Relaxed structures from a DFT study of these cases, among others:
- the reaction Zn* + F* + HNMe2(g) → Zn(NMe2)* + HF(g) at a top Zn atom (originally bonded to 5 F) on ZnF2(110)
- the reaction Zn(NMe2)* + F* → Zn vacancy + ZnF(NMe2)(g) at a top Zn atom (originally bonded to 5 F) on ZnF2(110)
- the reaction Zn* + 2 F* → Zn vacancy + ZnF2(g) at a top Zn atom (originally bonded to 5 F) on ZnF2(110)
- the reaction Zn* + 2 F* + HNMe2(g) → Zn vacancy + ZnF(NMe2)(g) + HF(g) at a top Zn atom (originally bonded to 5 F) on ZnF2(110)
- the vacancy left by removing a top Zn atom (originally bonded to 5 F) and 2 F on ZnF2(110)
- the etch reaction ZnF2(s) + HNMe2(g) → ZnF(NMe2)(g) + HF(g) of bulk ZnF2 (P42/mnm)
- the reaction Zn* + F* + Ga(NMe2)3(g) → Zn(NMe2)* + GaF(NMe2)2(g) at a top Zn atom (originally bonded to 5 F) on ZnF2(110)
- the reaction Zn* + 2 F* + Ga(NMe2)3(g) → Zn vacancy + ZnF(NMe2)(g) + GaF(NMe2)2(g) at a top Zn atom (originally bonded to 5 F) on ZnF2(110)

They can include metastable forms and reference structures, such as a clean host or a free molecule. Learned potentials proposed many of the starting structures, and made any amorphous part.

A slab (C2F95H6NZn48), relaxed in r2SCAN+rVV10 with the first 40 atoms held:
152
Lattice="13.2354 0 0 6.6177 12.4841 0 0 0 30" pbc="T T F"
F 0.038 0 6
F 6.654 0 6
F 6.655 3.121 6
F 13.273 3.121 6
F 6.655 6.242 6
F 13.272 6.242 6
F 6.656 9.364 6
F 13.272 9.363 6
F 4.474 1.561 6.997
F 11.092 1.561 6.997
F 4.474 4.682 6.997
F 11.091 4.682 6.997
F 4.474 7.803 6.997
F 11.091 7.803 6.997
F 11.091 10.924 6.997
F 17.709 10.924 6.997
Zn 6.56 1.561 7.133
Zn 13.178 1.561 7.133
Zn 6.56 4.682 7.133
Zn 13.178 4.682 7.133
Zn 6.56 7.803 7.133
Zn 13.178 7.803 7.133
Zn 6.56 10.924 7.133
Zn 13.178 10.924 7.133
F 2.024 1.561 7.246
F 8.642 1.561 7.245
F 8.642 4.682 7.246
F 15.259 4.682 7.246
F 8.642 7.803 7.246
F 15.259 7.803 7.245
F 8.642 10.924 7.246
F 15.259 10.924 7.246
Zn 3.267 0 7.312
Zn 9.885 0 7.311
Zn 3.267 3.121 7.311
Zn 9.884 3.121 7.311
Zn 9.884 6.242 7.312
Zn 16.502 6.242 7.311
Zn 9.884 9.363 7.312
Zn 16.502 9.363 7.311
F 6.52 0.012 8.542
F 6.462 3.142 8.537
F 13.099 3.121 8.56
F 6.477 6.223 8.575
F 13.118 6.233 8.558
F 6.473 9.351 8.579
F 13.102 9.353 8.555
F 19.746 12.482 8.557
F 3.3 0.026 9.254
F 3.372 3.146 9.274
F 9.932 3.156 9.27
F 3.358 6.238 9.275
F 9.904 6.249 9.3
F 9.919 9.32 9.263
F 16.592 9.35 9.273
F 16.57 12.473 9.263
F 5.259 1.526 10.533
F 1.297 1.589 10.526
F 7.918 1.555 10.472
Zn 9.912 1.557 10.53
Zn 6.566 3.09 10.486
F 14.53 4.678 10.53
F 14.523 7.805 10.53
Zn 9.913 10.94 10.486
F 14.537 10.887 10.531
F 11.917 10.968 10.5
Zn 13.221 0.001 10.556
Zn 3.279 1.578 10.568
F 11.893 1.552 10.584
Zn 13.181 3.128 10.569
Zn 3.279 4.693 10.576
F 7.872 4.677 10.621
Zn 9.888 4.707 10.62
F 11.88 4.688 10.608
Zn 13.198 6.237 10.569
Zn 6.585 6.251 10.585
F 5.263 7.762 10.648
F 7.884 7.797 10.552
F 11.877 7.762 10.587
Zn 16.505 7.802 10.572
Zn 6.551 9.368 10.6
Zn 13.154 9.352 10.561
F 7.916 10.903 10.559
Zn 16.515 10.912 10.577
F 18.493 10.954 10.574
Zn 13.236 12.476 10.556
F 5.28 4.693 10.713
Zn 9.875 7.789 10.686
F 3.26 0.012 11.839
F 9.919 3.083 11.833
F 10.195 9.469 11.765
F 9.842 0.002 11.854
F 3.279 3.134 11.881
F 16.475 6.244 11.885
F 16.54 9.346 11.885
F 9.87 6.206 11.964
F 6.501 2.897 12.465
F 13.24 0.039 12.555
F 13.175 3.155 12.583
F 13.229 6.237 12.589
F 13.166 9.338 12.569
F 6.376 9.444 12.582
F 13.254 12.444 12.575
F 6.557 6.22 12.756
F 8.592 8.172 13.186
Zn 6.516 4.476 13.642
F 8.499 4.485 13.729
Zn 10.001 9.421 13.711
Zn 3.231 0.024 13.793
Zn 3.258 3.141 13.838
Zn 9.929 3.117 13.789
Zn 16.468 6.265 13.84
Zn 16.668 9.321 13.84
Zn 16.447 12.465 13.811
Zn 6.572 1.468 14.022
F 11.105 1.527 13.985
F 2.023 1.598 14.022
F 4.482 1.564 14.036
Zn 13.178 1.575 14.001
F 4.534 4.717 14.035
Zn 13.088 4.705 14.016
Zn 9.524 6.325 13.986
Zn 13.136 7.786 14
F 15.321 7.854 14.038
F 15.298 10.85 14.004
Zn 6.585 10.945 13.958
F 8.67 10.939 13.981
Zn 13.235 10.879 14.004
F 11.149 11.005 14.017
F 8.648 1.559 14.05
F 10.976 4.742 14.113
F 15.285 4.685 14.072
F 11.03 7.783 14.054
F 17.734 10.965 14.062
F 4.607 7.7 14.165
Zn 6.84 7.81 14.152
F 6.479 3.135 15.037
F 13.234 0.007 15.128
F 13.11 3.138 15.141
F 13.127 9.332 15.15
F 13.228 6.249 15.159
F 6.514 9.418 15.169
F 13.256 12.431 15.178
N 8.204 6.861 15.402
H 9.014 8.83 15.638
H 7.338 4.956 15.845
C 8.784 7.938 16.233
C 7.753 5.828 16.347
H 9.703 7.609 16.731
H 8.582 5.47 16.971
H 6.987 6.229 17.021
H 8.071 8.277 16.989

A slab (C2F95H6NZn48), relaxed in r2SCAN+rVV10 with the first 40 atoms held:
152
Lattice="13.2354 0 0 6.6177 12.4841 0 0 0 30" pbc="T T F"
F 0.038 0 6
F 6.654 0 6
F 6.655 3.121 6
F 13.273 3.121 6
F 6.655 6.242 6
F 13.272 6.242 6
F 6.656 9.364 6
F 13.272 9.363 6
F 4.474 1.561 6.997
F 11.092 1.561 6.997
F 4.474 4.682 6.997
F 11.091 4.682 6.997
F 4.474 7.803 6.997
F 11.091 7.803 6.997
F 11.091 10.924 6.997
F 17.709 10.924 6.997
Zn 6.56 1.561 7.133
Zn 13.178 1.561 7.133
Zn 6.56 4.682 7.133
Zn 13.178 4.682 7.133
Zn 6.56 7.803 7.133
Zn 13.178 7.803 7.133
Zn 6.56 10.924 7.133
Zn 13.178 10.924 7.133
F 2.024 1.561 7.246
F 8.642 1.561 7.245
F 8.642 4.682 7.246
F 15.259 4.682 7.246
F 8.642 7.803 7.246
F 15.259 7.803 7.245
F 8.642 10.924 7.246
F 15.259 10.924 7.246
Zn 3.267 0 7.312
Zn 9.885 0 7.311
Zn 3.267 3.121 7.311
Zn 9.884 3.121 7.311
Zn 9.884 6.242 7.312
Zn 16.502 6.242 7.311
Zn 9.884 9.363 7.312
Zn 16.502 9.363 7.311
F 6.449 3.144 8.533
F 13.096 3.121 8.546
F 13.093 6.248 8.546
F 6.468 9.346 8.543
F 13.092 12.473 8.549
F 6.46 6.244 8.563
F 13.083 9.366 8.553
F 19.701 12.477 8.551
F 9.999 0.023 9.269
F 3.41 3.136 9.267
F 9.954 3.178 9.299
F 3.434 6.245 9.267
F 9.939 6.195 9.305
F 9.965 9.327 9.273
F 16.646 9.378 9.267
F 9.99 12.458 9.261
F 7.917 1.527 10.425
F 1.327 1.555 10.425
F 14.57 4.691 10.438
F 14.57 7.817 10.418
F 7.927 10.944 10.442
F 5.266 1.514 10.54
Zn 6.611 3.08 10.475
Zn 13.221 3.129 10.537
Zn 6.6 6.249 10.545
Zn 13.222 6.247 10.533
Zn 16.541 7.82 10.548
Zn 6.605 9.397 10.505
F 14.551 10.912 10.474
Zn 13.221 0.019 10.559
Zn 3.294 1.549 10.55
Zn 9.917 1.601 10.577
F 11.918 1.568 10.637
Zn 3.308 4.684 10.56
F 7.891 4.693 10.572
F 11.917 4.688 10.625
F 7.892 7.793 10.568
Zn 9.921 7.759 10.577
F 11.918 7.809 10.635
Zn 13.228 9.355 10.552
Zn 9.916 10.906 10.558
Zn 16.535 10.948 10.562
F 18.52 10.943 10.623
Zn 13.217 12.463 10.559
F 5.308 4.697 10.731
F 5.301 7.815 10.692
F 11.9 10.904 10.65
Zn 9.916 4.67 10.816
F 9.856 0.002 11.861
F 9.835 3.02 11.947
F 3.283 3.118 11.862
F 16.496 6.26 11.85
F 9.81 9.36 11.855
F 16.503 9.367 11.873
F 9.851 12.476 11.861
F 9.908 6.336 11.955
F 6.5 2.871 12.437
F 13.499 3.071 12.504
F 13.481 6.312 12.507
F 6.697 9.525 12.504
F 0.071 0.025 12.578
F 13.338 9.351 12.562
F 13.297 12.44 12.575
F 6.479 6.331 12.721
F 8.457 4.705 13.326
F 11.35 4.619 13.372
Zn 6.568 4.488 13.56
Zn 6.649 7.993 13.747
Zn 9.944 0.094 13.81
Zn 3.296 3.101 13.814
Zn 13.276 4.686 13.833
Zn 16.542 6.277 13.791
Zn 9.891 9.301 13.805
Zn 16.554 9.414 13.827
Zn 9.943 12.455 13.816
F 11.155 10.88 13.925
Zn 6.64 1.488 14.024
F 4.546 1.557 14.001
F 11.155 1.637 14.019
Zn 13.223 1.598 13.977
F 4.602 4.728 13.968
Zn 10.024 6.083 14.039
F 4.608 7.805 14.029
F 11.14 7.801 13.984
Zn 13.235 7.804 13.966
Zn 13.25 10.898 13.995
Zn 6.631 11.01 14.04
F 17.795 10.963 13.963
F 2.103 1.521 14.08
F 8.68 1.586 14.126
Zn 9.862 3.313 14.122
F 15.387 4.692 14.061
F 8.613 7.759 14.089
F 15.375 7.845 14.106
F 8.703 10.895 14.11
F 15.343 10.979 14.08
F 6.58 3.189 14.993
F 13.195 6.213 15.048
F 13.311 3.179 15.073
F 13.231 9.342 15.135
F 6.564 9.351 15.089
F 13.195 0.063 15.176
F 13.145 12.439 15.172
N 9.813 4.777 15.545
H 7.745 5.268 15.616
H 11.84 4.421 16.071
C 8.57 5.029 16.29
C 10.895 4.668 16.54
H 8.265 4.163 16.885
H 8.704 5.881 16.967
H 11.017 5.606 17.092
H 10.659 3.879 17.265

A slab (C2F95H6NZn48), relaxed in r2SCAN+rVV10 with the first 40 atoms held:
152
Lattice="13.2354 0 0 6.6177 12.4841 0 0 0 30" pbc="T T F"
F 0.038 0 6
F 6.654 0 6
F 6.655 3.121 6
F 13.273 3.121 6
F 6.655 6.242 6
F 13.272 6.242 6
F 6.656 9.364 6
F 13.272 9.363 6
F 4.474 1.561 6.997
F 11.092 1.561 6.997
F 4.474 4.682 6.997
F 11.091 4.682 6.997
F 4.474 7.803 6.997
F 11.091 7.803 6.997
F 11.091 10.924 6.997
F 17.709 10.924 6.997
Zn 6.56 1.561 7.133
Zn 13.178 1.561 7.133
Zn 6.56 4.682 7.133
Zn 13.178 4.682 7.133
Zn 6.56 7.803 7.133
Zn 13.178 7.803 7.133
Zn 6.56 10.924 7.133
Zn 13.178 10.924 7.133
F 2.024 1.561 7.246
F 8.642 1.561 7.245
F 8.642 4.682 7.246
F 15.259 4.682 7.246
F 8.642 7.803 7.246
F 15.259 7.803 7.245
F 8.642 10.924 7.246
F 15.259 10.924 7.246
Zn 3.267 0 7.312
Zn 9.885 0 7.311
Zn 3.267 3.121 7.311
Zn 9.884 3.121 7.311
Zn 9.884 6.242 7.312
Zn 16.502 6.242 7.311
Zn 9.884 9.363 7.312
Zn 16.502 9.363 7.311
F 13.079 3.097 8.547
F 6.465 9.386 8.547
F 6.455 -0.001 8.552
F 13.075 0.003 8.553
F 6.466 3.119 8.559
F 6.478 6.241 8.563
F 13.085 6.242 8.559
F 13.085 9.368 8.557
F 3.35 0.001 9.266
F 10.068 0.001 9.264
F 3.36 3.109 9.27
F 10.037 3.145 9.271
F 3.388 6.242 9.263
F 9.99 6.242 9.304
F 9.976 9.337 9.274
F 16.653 9.377 9.268
F 7.936 1.545 10.428
F 14.561 4.702 10.403
F 14.561 7.821 10.449
F 14.567 10.938 10.428
Zn 13.215 0.002 10.533
F 1.294 1.532 10.523
Zn 9.928 1.566 10.522
Zn 13.231 3.155 10.504
F 7.936 4.665 10.502
F 7.935 7.785 10.472
Zn 6.608 9.331 10.504
Zn 9.919 10.918 10.526
F 7.894 10.952 10.532
Zn 6.612 -0.001 10.553
F 5.278 1.544 10.643
Zn 3.301 1.562 10.565
Zn 6.612 3.107 10.559
Zn 3.304 4.684 10.565
F 5.281 4.661 10.642
Zn 6.612 6.223 10.576
Zn 13.225 6.26 10.568
F 5.281 7.786 10.601
Zn 16.537 7.802 10.563
Zn 13.23 9.376 10.556
Zn 16.544 10.923 10.561
Zn 9.921 4.706 10.668
F 11.915 4.692 10.651
Zn 9.923 7.778 10.675
F 11.914 7.822 10.667
F 11.909 10.934 10.653
F 18.544 10.952 10.728
F 11.945 1.545 10.756
F 9.87 3.045 11.84
F 9.798 9.439 11.84
F 3.21 0.001 11.853
F 9.855 0 11.851
F 3.2 3.115 11.869
F 16.47 6.243 11.865
F 16.511 9.374 11.871
F 9.875 6.238 11.989
F 13.475 3.226 12.479
F 6.627 9.262 12.483
F 13.441 9.436 12.544
F 6.739 -0.001 12.561
F 6.656 3.046 12.552
F 6.642 6.221 12.572
F 13.419 6.26 12.559
F 6.705 12.483 12.8
F 11.276 7.951 13.637
Zn 13.272 1.742 13.74
F 11.292 4.5 13.708
Zn 3.333 0.012 13.797
Zn 3.311 3.133 13.824
Zn 9.964 3.099 13.817
F 8.675 4.556 13.84
Zn 3.347 6.243 13.822
Zn 9.968 9.379 13.817
Zn 16.592 9.354 13.827
Zn 6.675 10.744 13.752
Zn 16.564 12.471 13.796
F 4.568 4.675 13.91
F 8.655 7.959 13.855
F 11.281 1.472 14
F 4.525 1.576 13.964
Zn 6.655 1.56 13.988
Zn 6.678 4.654 13.997
Zn 13.253 4.751 14.025
Zn 9.987 6.244 14.043
F 4.591 7.815 13.969
Zn 13.255 7.835 13.967
Zn 13.282 10.928 13.982
F 11.164 10.955 13.959
F 17.886 10.963 13.981
F 2.043 1.527 14.109
F 8.778 1.538 14.117
F 15.349 4.682 14.142
Zn 6.686 7.731 14.051
F 15.365 7.801 14.088
F 15.407 10.907 14.125
F 8.659 10.998 14.123
F 6.605 0.001 15.118
F 6.572 3.095 15.14
F 13.253 3.084 15.086
F 13.226 6.294 15.148
F 6.587 9.405 15.097
F 13.236 9.386 15.128
F 6.538 6.192 15.166
N 10.013 6.291 15.914
H 9.944 8.378 16.111
H 9.914 4.218 16.202
C 10.402 7.496 16.595
H 11.488 7.673 16.638
H 11.461 4.929 16.722
C 10.376 5.112 16.654
H 10.03 7.492 17.632
H 9.992 5.167 17.684

A slab (C2F95H6NZn48), relaxed in r2SCAN+rVV10 with the first 40 atoms held:
152
Lattice="13.2354 0 0 6.6177 12.4841 0 0 0 30" pbc="T T F"
F 0.038 0 6
F 6.654 0 6
F 6.655 3.121 6
F 13.273 3.121 6
F 6.655 6.242 6
F 13.272 6.242 6
F 6.656 9.364 6
F 13.272 9.363 6
F 4.474 1.561 6.997
F 11.092 1.561 6.997
F 4.474 4.682 6.997
F 11.091 4.682 6.997
F 4.474 7.803 6.997
F 11.091 7.803 6.997
F 11.091 10.924 6.997
F 17.709 10.924 6.997
Zn 6.56 1.561 7.133
Zn 13.178 1.561 7.133
Zn 6.56 4.682 7.133
Zn 13.178 4.682 7.133
Zn 6.56 7.803 7.133
Zn 13.178 7.803 7.133
Zn 6.56 10.924 7.133
Zn 13.178 10.924 7.133
F 2.024 1.561 7.246
F 8.642 1.561 7.245
F 8.642 4.682 7.246
F 15.259 4.682 7.246
F 8.642 7.803 7.246
F 15.259 7.803 7.245
F 8.642 10.924 7.246
F 15.259 10.924 7.246
Zn 3.267 0 7.312
Zn 9.885 0 7.311
Zn 3.267 3.121 7.311
Zn 9.884 3.121 7.311
Zn 9.884 6.242 7.312
Zn 16.502 6.242 7.311
Zn 9.884 9.363 7.312
Zn 16.502 9.363 7.311
F 6.428 3.131 8.549
F 13.087 6.235 8.545
F 13.072 9.373 8.536
F 6.442 0.003 8.552
F 13.027 3.111 8.551
F 6.465 6.255 8.552
F 6.464 9.362 8.555
F 19.705 12.47 8.562
F 3.448 3.091 9.252
F 10.044 3.162 9.262
F 3.443 6.258 9.256
F 10.008 6.277 9.293
F 10.012 9.351 9.304
F 16.671 9.367 9.274
F 10.016 12.429 9.273
F 16.676 12.48 9.259
F 14.549 4.626 10.326
F 1.308 1.577 10.393
F 7.916 1.592 10.371
F 7.925 4.666 10.408
F 14.581 7.818 10.405
F 14.569 10.935 10.375
Zn 0.012 0.01 10.549
Zn 6.632 0.005 10.541
Zn 3.297 1.528 10.532
Zn 9.907 1.59 10.516
Zn 6.585 3.122 10.546
Zn 3.303 4.652 10.508
Zn 6.65 6.242 10.523
Zn 13.286 6.23 10.532
F 7.96 7.827 10.471
Zn 6.642 9.362 10.538
Zn 13.265 9.372 10.513
F 7.945 10.901 10.502
Zn 13.199 3.121 10.551
Zn 9.915 4.725 10.581
F 11.967 7.796 10.602
Zn 16.569 7.811 10.588
Zn 9.943 10.87 10.645
Zn 16.56 10.931 10.586
F 5.288 1.541 10.689
F 11.895 1.553 10.686
F 5.294 4.7 10.684
F 11.909 4.724 10.725
F 5.327 7.811 10.708
Zn 9.973 7.815 10.677
F 11.937 10.915 10.718
F 18.559 10.915 10.701
F 3.158 0.007 11.836
F 9.669 0.058 11.793
F 3.19 3.099 11.83
F 9.798 3.141 11.835
F 16.312 6.177 11.768
F 9.68 6.233 11.928
F 16.451 9.379 11.88
F 9.91 9.342 12.012
F 6.843 0.02 12.547
F 0.214 0.075 12.542
F 13.689 6.134 12.504
F 6.835 6.233 12.525
F 13.56 9.428 12.516
F 6.726 3.107 12.556
F 13.346 3.125 12.556
F 6.824 9.31 12.628
F 11.543 7.554 13.205
F 4.454 7.567 13.41
F 17.825 11.176 13.44
Zn 9.834 0.064 13.743
Zn 16.335 6.173 13.718
F 11.134 1.609 13.832
Zn 3.371 3.078 13.78
Zn 9.92 3.183 13.785
F 4.535 4.693 13.795
Zn 6.353 7.755 13.795
Zn 13.437 7.766 13.797
Zn 16.882 9.41 13.841
F 11.205 11.066 13.759
Zn 9.764 12.445 13.789
F 4.531 1.479 13.887
Zn 6.621 4.666 13.943
F 11.174 4.736 13.889
Zn 9.956 6.348 13.9
Zn 13.352 10.939 13.905
Zn 6.587 10.969 13.891
Zn 6.601 1.549 13.997
Zn 13.21 1.564 14
Zn 13.242 4.655 13.965
Zn 10.659 9.217 13.983
F 2.064 1.594 14.149
F 8.686 1.623 14.138
F 8.692 4.697 14.133
F 15.335 4.575 14.197
F 15.428 7.91 14.216
F 15.458 10.86 14.221
F 8.588 10.967 14.18
H 7.882 8.755 14.842
F 5.517 9.35 14.826
F 12.693 9.31 14.879
F 6.482 6.303 15.031
F 13.32 6.271 15.047
F 6.444 3.129 15.11
F 13.077 3.121 15.135
N 9.767 7.887 15.144
F 13.282 12.434 15.108
F 19.647 12.454 15.112
C 8.478 8.348 15.666
H 11.586 7.157 15.995
H 7.929 7.558 16.179
C 10.617 7.537 16.314
H 8.619 9.191 16.351
H 10.118 6.772 16.919
H 10.781 8.417 16.944
